Relaxed structures: amorphous Ge14Se48Te38

A learned potential made each cell by melting and quenching, and DFT then relaxed it at 0 K.

A cell of the glass, with its volume free (Ge14Se48Te38), relaxed in r2SCAN+rVV10:
100
Lattice="14.8731 0 0 0 14.8731 0 0 0 14.8731" pbc="T T T"
Te 9.747 11.208 0.072
Ge 6.307 9.742 0.392
Te 14.176 11.917 0.483
Se 12.505 2.541 0.602
Te 4.351 2.882 0.562
Se 7.743 7.853 0.619
Te 0.401 3.897 1.032
Se 9.293 4.6 1.095
Se 7.345 11.779 1.088
Se 8.871 0.936 1.154
Te 2.914 5.159 1.345
Te 11.954 7.598 1.29
Te 0.595 9.777 1.715
Se 4.451 9.353 1.834
Te 11.13 0.232 2.279
Se 4.993 0.999 2.303
Te 8 2.859 2.55
Te 10.828 10.906 2.598
Te 3.112 14.132 2.643
Ge 10.491 5.92 2.682
Ge 7.196 7.344 2.89
Se 0.774 2.402 3.089
Se 5.849 5.388 3.051
Se 13.931 13.792 3.141
Se 10.031 13.091 3.581
Se 5.882 9.177 3.725
Se 11.916 4.395 3.832
Se 0.635 6.215 3.904
Se 9.132 7.131 4.236
Se 12.514 8.266 4.3
Se 7.314 14.576 4.552
Ge 1.137 4.075 4.753
Ge 13.273 6.116 4.771
Te 4.26 6.29 5.032
Te 13.801 0.299 5.328
Te 3.06 13.729 5.334
Se 5.934 1.408 5.415
Se 3.48 3.889 5.368
Te 13.795 12.311 5.599
Se 4.729 11.701 5.681
Se 8.524 11.281 5.907
Se 1.19 1.069 6.117
Ge 6.729 12.855 6.121
Se 1.315 9.164 6.344
Se 6.916 8.457 6.617
Te 13.667 9.376 6.591
Se 14.678 3.623 6.673
Se 10.54 14.671 6.788
Se 13.534 5.757 7.073
Te 6.183 6.089 7.467
Te 1.958 6.968 7.585
Te 10.141 12.316 7.641
Ge 6.406 1.18 7.748
Se 10.602 8.874 8.108
Se 6.861 13.798 8.303
Se 8.123 2.657 8.47
Te 13.637 11.732 8.547
Ge 8.258 8.617 8.577
Ge 9.922 1.117 8.707
Se 11.768 2.626 8.759
Te 4.08 1.193 8.881
Te 3.502 3.857 9.024
Te 1.496 11.54 8.984
Te 3.823 7.858 9.413
Se 7.903 6.53 9.556
Se 14.292 0.182 9.804
Se 7.323 10.407 9.793
Se 10.961 5.567 10.143
Ge 11.309 7.919 10.186
Se 14.713 3.885 10.287
Se 13.692 7.919 10.45
Se 4.426 12.529 10.606
Ge 13.1 2.075 10.717
Ge 13.22 5.615 10.939
Te 9.53 11.211 10.957
Te 10.217 14.839 10.992
Se 2.405 8.993 11.249
Ge 2.087 12.775 11.171
Se 1.354 0.189 11.261
Se 5.587 5.8 11.566
Te 3.509 4.263 11.745
Se 10.157 8.96 12.034
Te 12.457 12.253 12.04
Se 8.766 3.336 12.286
Te 6.67 1.827 12.369
Te 7.788 14.113 12.37
Ge 4.508 11.693 12.832
Se 3.908 0.288 12.912
Se 5.914 9.776 12.927
Se 13.212 5.064 13.254
Te 7.328 5.179 13.335
Se 2.15 11.692 13.33
Te 2.876 7.647 13.427
Te 13.37 1.143 13.631
Te 11.081 6.341 13.818
Se 12.609 10.447 13.899
Te 11.518 13.929 14.226
Te 2.114 1.633 14.335
Te 5.441 13.596 14.399
Te 0.467 7.762 14.709

A cell of the glass, with its volume free (Ge14Se48Te38), relaxed in r2SCAN+rVV10:
100
Lattice="14.8939 0 0 0 14.8939 0 0 0 14.8939" pbc="T T T"
Ge 10.58 1.792 0.011
Se 3.916 0.954 0.086
Se 6.257 12.545 0.203
Se 0.515 4.51 0.428
Ge 1.112 6.811 0.378
Se 12.874 2.012 0.506
Se 9.52 14.614 0.499
Se 0.831 14.385 0.715
Se 6.699 7.003 0.769
Ge 13.387 14.583 0.834
Se 9.486 3.659 0.995
Se 14.114 10.904 1.023
Te 4.669 10.565 1.233
Ge 4.434 6.565 1.253
Ge 12.031 9.778 1.387
Te 11.548 5.983 1.809
Se 4.065 4.335 2.089
Te 6.851 9.332 2.32
Se 1.244 7.92 2.508
Se 13.043 7.883 2.522
Se 10.406 10.861 2.545
Te 1.277 4.069 2.839
Se 3.611 8.266 2.799
Te 9.5 14.582 3.036
Ge 14.216 11.954 3.139
Se 13.105 14.067 3.144
Se 7.437 1.304 3.267
Se 1.722 11.959 3.363
Se 11.567 2.251 3.657
Te 13.381 4.125 3.939
Te 9.612 6.32 3.898
Se 7.389 11.622 3.953
Te 2.177 14.349 4.07
Te 5.723 3.953 4.19
Te 5.049 12.914 4.274
Se 13.175 10.944 4.998
Te 6.501 0.1 5.302
Te 5.681 6.904 5.385
Se 10.926 7.636 5.564
Te 14.775 2.454 5.904
Te 2.247 3.757 5.928
Se 14.497 6.735 5.957
Te 10.909 1.84 6.108
Se 9.854 13.169 6.06
Te 7.915 10.405 6.17
Se 0.97 14.34 6.333
Te 0.256 9.846 6.378
Se 7.07 3.405 6.74
Te 5.519 9.326 6.905
Te 9.763 4.07 7.099
Se 1.522 6.092 7.084
Te 12.203 6.13 7.282
Te 1.913 11.997 7.257
Ge 6.388 5.583 7.49
Te 11.762 12.965 7.566
Te 7.514 12.894 8.213
Te 4.543 1.293 8.321
Te 2.431 8.949 8.326
Se 11.054 10.519 8.261
Se 4.412 5.366 8.828
Se 8.147 6.627 8.797
Se 13.708 3.579 8.879
Se 8.548 0.3 9.032
Se 14.25 0.002 9.05
Se 1.039 3.452 9.74
Te 0.281 12.477 9.693
Te 10.825 14.534 9.84
Ge 4.959 3.31 9.911
Te 5.433 12.072 9.962
Se 3.207 14.854 10.003
Se 13.769 8.356 10.148
Ge 1.105 1.108 10.203
Se 7.266 3.34 10.524
Te 7.191 9.997 10.549
Te 11.816 9.941 10.589
Te 1.126 9.505 10.682
Te 12.176 3.201 10.905
Ge 7.421 5.689 10.897
Se 5.496 6.877 11.663
Se 3.574 3.294 11.826
Te 9.056 11.716 11.823
Te 12.242 5.61 12.219
Se 6.203 0.213 12.277
Se 14.848 5.884 12.322
Se 0.628 1.147 12.523
Se 9.111 5.864 12.603
Te 14.159 12.123 12.605
Se 9.673 1.959 12.688
Te 6.733 8.659 13.041
Se 3.045 12.603 12.959
Ge 5.088 2.063 13.233
Ge 1.059 13.879 13.317
Se 14.594 7.833 13.645
Ge 8.516 3.795 13.681
Te 11.978 13.373 13.868
Ge 4.824 13.938 13.869
Se 11.159 9.142 14.129
Se 3.215 6.943 14.176
Se 6.273 3.755 14.389
Te 9.158 10.796 14.437

A cell of the glass, with its volume free (Ge14Se48Te38), relaxed in r2SCAN+rVV10:
100
Lattice="14.8252 0 0 0 14.8252 0 0 0 14.8252" pbc="T T T"
Se 7.149 11.387 0.211
Se 14.458 0.724 0.673
Se 0.605 4.185 0.921
Ge 6.665 5.303 0.852
Te 9.9 6.566 0.946
Se 3.563 12.252 1.201
Se 3.377 1.384 1.328
Ge 4.325 3.508 1.709
Se 9.712 1.457 1.755
Se 13.351 8.621 1.797
Ge 1.15 2.079 1.887
Te 5.87 13.548 2.017
Te 1.067 8.166 2.061
Te 7.012 7.528 2.224
Se 6.607 3.333 2.252
Te 4.376 8.466 2.416
Se 14.716 12.309 2.65
Te 8.755 14.145 2.895
Te 12.355 4.158 3.061
Se 3.062 4.957 3.096
Te 9.77 5.189 3.339
Ge 13.306 10.509 3.259
Se 11.02 11.149 3.417
Se 12.536 14.729 3.55
Ge 11.106 1.789 3.661
Te 6.621 11.668 3.88
Se 0.887 1.909 4.252
Te 10.207 8.922 4.307
Ge 2.665 3.435 4.866
Se 2.97 11.619 4.948
Ge 0.664 11.967 4.902
Se 4.729 2.196 5.147
Se 4.343 8.191 5.072
Te 3.553 14.217 5.075
Te 13.723 5.203 5.334
Se 14.311 9.949 5.355
Te 7.976 0.626 5.625
Se 10.052 2.477 5.621
Te 2.064 7.295 5.652
Te 12.439 13.812 5.913
Te 5.939 13.283 6.103
Te 7.62 6.363 6.294
Se 0.106 13.778 6.37
Se 2.337 4.936 6.712
Ge 9.873 9.665 6.795
Se 9.391 12.014 6.798
Se 7.81 8.618 7.453
Te 5.085 2.804 7.676
Te 13.132 4.309 7.823
Se 4.648 9.916 7.948
Se 8.835 4.868 7.972
Se 11.837 9.031 8.011
Se 7.032 1.242 8.109
Te 1.893 1.935 8.081
Se 14.079 1.98 8.199
Te 2.366 10.581 8.766
Te 2.779 13.348 8.802
Ge 8.904 12.52 9.093
Se 13.058 12.74 9.14
Se 5.586 6.754 9.349
Se 9.848 14.695 9.303
Ge 11.931 10.687 9.702
Se 6.612 12.666 9.698
Ge 7.605 5.583 9.89
Se 1.122 7.56 9.979
Te 6.189 10.163 10.017
Te 2.612 3.713 10.133
Te 10.847 3.395 10.694
Se 9.79 11.009 10.672
Se 1.236 13.643 10.721
Se 8.951 7.209 11.031
Te 11.264 6.039 11.069
Se 8.622 0.634 11.208
Se 6.683 3.935 11.304
Te 0.202 5.532 11.348
Se 12.598 13.645 11.257
Se 13.328 9.827 11.411
Te 4.833 5.903 11.702
Te 2.766 8.45 11.776
Se 4.573 0.632 11.955
Se 14.325 2.636 12.147
Se 4.217 11.849 12.23
Te 2.14 2.211 12.383
Ge 13.407 11.849 12.672
Te 2.556 13.643 13.032
Te 10.441 1.905 13.071
Te 8.124 13.549 13.136
Te 7.992 9.464 13.434
Te 13.803 6.871 13.528
Te 6.34 0.676 13.798
Se 0.557 11.954 13.96
Se 8.48 5.167 14.167
Te 1.637 7.245 14.239
Se 4.633 8.735 14.253
Ge 4.79 11.06 14.42
Se 11.727 11.948 14.409
Ge 13.921 2.836 14.457
Te 10.55 9.684 14.47
Se 4.54 4.959 14.631
Se 11.725 3.626 14.674

A cell of the glass, with its volume free (Ge14Se48Te38), relaxed in r2SCAN+rVV10:
100
Lattice="14.8216 0 0 0 14.8216 0 0 0 14.8216" pbc="T T T"
Te 5.301 11.565 0.062
Se 4.697 7.89 0.309
Se 2.287 3.377 0.386
Se 13.437 3.695 0.395
Te 12.527 13.925 0.514
Se 5.109 0.738 0.667
Te 9.433 3.367 0.997
Se 1.836 14.162 1.014
Se 2.291 10.751 1.075
Te 5.11 5.567 1.229
Ge 14.501 8.603 1.235
Ge 11.136 9.655 1.244
Ge 2.96 1.406 1.503
Te 9.158 6.479 1.535
Te 8.557 14.489 1.585
Se 8.881 9.152 1.711
Ge 3.073 8.644 1.9
Se 12.425 7.816 2.025
Se 1.286 7.075 2.086
Se 0.097 10.749 2.106
Te 11.664 11.857 2.582
Se 8.96 12.241 2.623
Te 11.824 0.646 2.699
Te 5.463 12.299 2.758
Se 7.038 6.087 2.863
Se 7 2.763 3.544
Se 14.202 0.648 3.71
Se 2.975 1.577 3.881
Se 13.569 4.961 4.008
Te 7.338 0.264 4.057
Te 6.022 9.986 4.106
Se 3.781 8.704 4.174
Se 2.614 3.857 4.458
Se 14.417 13.467 4.893
Te 9.797 9.752 5.059
Te 11.362 2.687 5.527
Se 9.82 4.75 5.501
Se 12.697 6.524 5.532
Te 3.13 13.13 5.511
Ge 7.684 3.691 5.644
Te 7.855 7.64 5.582
Te 14.371 8.461 5.574
Te 0.391 3.803 5.655
Te 9.607 13.601 5.826
Se 6.107 5.353 6.218
Te 2.129 10.838 6.542
Se 2.907 6.538 6.776
Se 5.278 13.35 6.914
Ge 9.844 1.126 6.952
Se 0.089 14.252 7.174
Se 4.2 1.96 7.269
Se 7.663 2.002 7.307
Se 11.483 12.571 7.424
Te 10.53 9.733 7.772
Te 0.876 7.776 7.861
Se 5.117 8.594 8.011
Te 9.044 7.286 8.082
Te 0.178 12.016 8.278
Se 2.426 3.049 8.359
Te 6.532 10.633 8.596
Ge 3.516 5.241 8.708
Te 4.555 14.789 8.958
Se 10.823 0.992 9.133
Te 6.029 4.811 9.05
Ge 10.398 13.484 9.328
Se 13.887 2.096 9.511
Te 11.363 4.921 9.53
Se 8.031 13.293 9.461
Te 14.739 4.511 9.569
Te 1.107 0.602 10.142
Ge 4.319 8.364 10.247
Te 8.315 9.289 10.405
Se 9.035 4.967 10.525
Se 2.704 6.609 10.53
Se 12.721 8.536 10.7
Se 2.926 10.211 10.843
Te 4.671 12.091 11.007
Se 10.944 12.609 11.444
Ge 12.429 6.255 11.538
Te 13.809 13.936 11.529
Te 8.696 2.533 11.67
Se 5.361 4.406 11.667
Te 4.601 1.963 11.845
Te 6.35 7.76 11.79
Ge 8.556 12.959 11.835
Se 14.51 5.171 12.002
Se 3.19 13.778 12.302
Se 11.299 2.1 12.59
Se 7.771 10.883 12.588
Se 14.756 11.732 12.559
Ge 13.269 9.782 12.701
Te 2.007 2.277 12.812
Se 7.841 14.768 13.043
Se 10.997 6.202 13.422
Se 0.083 8.412 13.719
Se 11.122 10.027 13.702
Te 7.472 3.872 13.801
Te 13.74 1.434 13.883
Ge 11.345 3.929 14.151
Ge 3.85 13.733 14.62

A cell of the glass, with its volume free (Ge14Se48Te38), relaxed in r2SCAN+rVV10:
100
Lattice="14.8491 0 0 0 14.8491 0 0 0 14.8491" pbc="T T T"
Te 6.198 8.224 0.162
Se 0.674 3.441 0.401
Te 10.67 7.54 0.516
Se 3.267 12.74 0.495
Te 6.398 4.5 0.723
Se 14.693 10.476 0.724
Se 9.31 14.282 0.77
Se 14.701 14.417 0.853
Te 4.687 2.46 1.474
Se 6.386 10.454 1.618
Te 10.696 4.429 1.893
Te 4.207 6.814 1.952
Ge 1.718 13.596 2.03
Te 8.319 7.582 2.066
Te 12.555 10.528 2.21
Te 4.03 10.989 2.29
Ge 14.545 0.747 2.921
Se 13.731 2.926 3.108
Se 9.298 14.042 3.137
Se 2.043 0.67 3.431
Te 2.353 4.78 3.386
Se 8.017 2.086 3.753
Te 11.257 2.427 3.78
Se 1.31 11.929 3.762
Te 5.493 13.973 3.777
Te 7.826 12.097 3.875
Te 10.479 6.412 3.995
Ge 13.78 12.089 4.008
Se 7.301 4.335 4.148
Te 12.958 7.68 4.065
Se 1.24 8.644 4.214
Te 5.581 7.189 4.302
Se 10.121 10.308 4.287
Se 13.111 14.369 4.379
Se 3.702 3.411 5.08
Ge 1.301 6.45 5.15
Se 4.92 9.594 5.089
Se 6.638 0.893 5.266
Se 13.955 5.613 5.414
Te 3.849 12.595 6.006
Ge 2.763 9.077 6.069
Se 13.404 11.229 6.211
Ge 11.03 11.397 6.157
Se 9.848 13.521 6.2
Te 8.308 4.955 6.432
Se 14.77 2.043 6.764
Te 10.93 0.813 7.067
Te 2.136 3.199 7.11
Se 2.605 6.911 7.08
Te 0.22 14.383 7.215
Se 6.076 12.946 7.398
Se 2.304 10.896 7.505
Se 6.979 3.243 7.8
Te 8.105 9.365 7.987
Se 12.45 5.968 8.101
Te 11.023 3.861 8.402
Te 10.562 10.423 8.569
Se 5.72 6.907 9.088
Se 9.626 0.998 9.276
Se 1.581 14.322 9.349
Ge 5.961 4.625 9.447
Te 6.022 11.68 9.539
Te 8.438 7.044 9.569
Se 3.957 3.501 10.08
Te 11.485 7.378 10.063
Te 0.242 8.876 10.055
Te 5.2 1.288 10.229
Se 12.722 2.988 10.24
Se 12.591 13.758 10.259
Te 2.837 9.71 10.352
Ge 11.527 1.009 10.729
Se 0.759 6.457 10.651
Ge 14.774 14.154 11.097
Se 1.332 2.708 11.442
Se 7.208 4.556 11.487
Se 9.161 12.473 11.536
Te 4.76 13.24 11.683
Te 10.919 5.437 12.048
Te 7.38 2.078 12.056
Se 14.51 1.326 12.398
Se 12.363 10.073 12.377
Se 0.799 12.355 12.408
Se 5.617 10.999 12.731
Ge 1.637 7.013 12.81
Se 10.497 0.969 12.908
Te 9.357 7.578 12.908
Se 2.732 9.116 12.902
Ge 10.711 11.599 13.125
Se 3.419 5.487 13.317
Ge 7.644 12.082 13.359
Ge 2.292 3.397 13.534
Ge 13.784 11.545 13.647
Se 3.886 1.693 14.036
Te 13.771 4.906 14.044
Se 12.14 13.138 14.236
Se 14.838 7.217 14.482
Te 11.973 2.241 14.555
Se 9.09 10.693 14.646
Te 6.983 14.309 14.573
Te 8.592 3.158 14.652

A cell of the glass, with its volume free (Ge14Se48Te38), relaxed in r2SCAN+rVV10:
100
Lattice="14.9397 0 0 0 14.9397 0 0 0 14.9397" pbc="T T T"
Te 7.247 7.427 0.124
Te 11.855 10.551 0.102
Ge 0.209 1.621 0.223
Se 2.098 0.223 0.583
Se 4.105 5.344 1.135
Te 11.339 5.801 1.434
Se 13.937 9.388 1.355
Se 5.953 13.339 1.409
Se 7.661 4.56 1.83
Te 5.14 7.518 1.948
Se 13.517 1.303 1.96
Se 5.242 1.861 1.956
Te 7.288 11.103 2.302
Ge 2.972 1.364 2.45
Ge 5.44 4.117 2.652
Se 1.738 3.376 2.95
Se 0.111 12.78 3.011
Te 13.498 6.163 3.114
Se 8.537 1.421 3.327
Se 8.245 8.605 3.395
Se 3.041 10.152 3.454
Te 11.723 10.966 3.613
Ge 14.637 2.386 3.723
Te 10.217 13.278 3.683
Te 9.119 5.267 3.775
Se 10.208 2.794 4.048
Se 3.385 14.78 4.193
Ge 1.025 11.038 4.391
Se 13.289 4.125 4.668
Te 3.644 6.661 4.734
Ge 9.959 9.393 4.732
Ge 1.184 14.086 4.695
Se 14.425 9.277 4.783
Se 5.082 4.569 4.976
Te 5.988 12.281 5.08
Te 6.852 1.139 5.38
Te 4.652 9.876 5.407
Se 1.304 5.89 5.508
Se 0.004 0.994 5.637
Se 11.052 7.464 5.733
Te 11.606 14.494 5.746
Se 1.509 12.366 6.323
Te 0.731 8.117 6.74
Se 9.394 10.729 6.653
Te 8.651 1.704 7.307
Te 7.634 9.107 7.53
Ge 9.615 7.421 7.639
Te 13.362 12.059 7.694
Se 9.946 14.458 7.704
Te 12.467 2.546 7.839
Se 8.785 5.2 7.76
Te 6.626 12.716 7.784
Se 4.247 0.792 8.076
Se 5.209 6.711 8.368
Te 12.826 5.088 8.735
Se 1.916 3.712 8.942
Te 4.224 13.285 8.903
Se 0.724 14.786 8.934
Te 14.663 10.138 9.147
Se 11.306 11.969 9.242
Ge 7.06 5.525 9.348
Ge 2.426 1.449 9.431
Se 11.054 8.155 9.426
Se 1.572 6.977 9.537
Se 5.959 3.458 9.568
Te 13.576 0.986 9.829
Ge 3.819 6.982 10.315
Se 11.271 4.506 10.747
Se 1.284 11.548 10.703
Te 8.304 13.465 10.802
Te 7.714 2.194 10.918
Te 7.941 10.799 10.893
Ge 10.29 6.624 11.06
Se 4.338 9.148 11.093
Ge 2.239 3.871 11.303
Se 7.878 6.71 11.267
Te 12.435 12.934 11.457
Se 0.693 7.747 11.675
Se 2.946 1.641 11.762
Ge 2.13 9.674 11.888
Se 3.888 5.424 12.106
Se 0.079 4.205 12.252
Te 12.118 10.271 12.289
Te 5.86 14.195 12.255
Se 4.822 12.067 12.707
Te 10.436 0.8 12.83
Se 7.158 3.205 13.212
Se 10.966 7.521 13.231
Se 8.868 10.306 13.221
Se 14.135 0.689 13.267
Te 9.361 4.427 13.554
Se 12.658 6.051 14.018
Se 2.278 10.022 14.24
Te 13.386 13.418 14.417
Te 6.618 10.083 14.618
Se 10.678 2.584 14.691
Te 0.799 4.131 14.706
Te 0.494 8.185 14.679
Te 10.508 13.823 14.77
Te 7.378 14.647 14.776
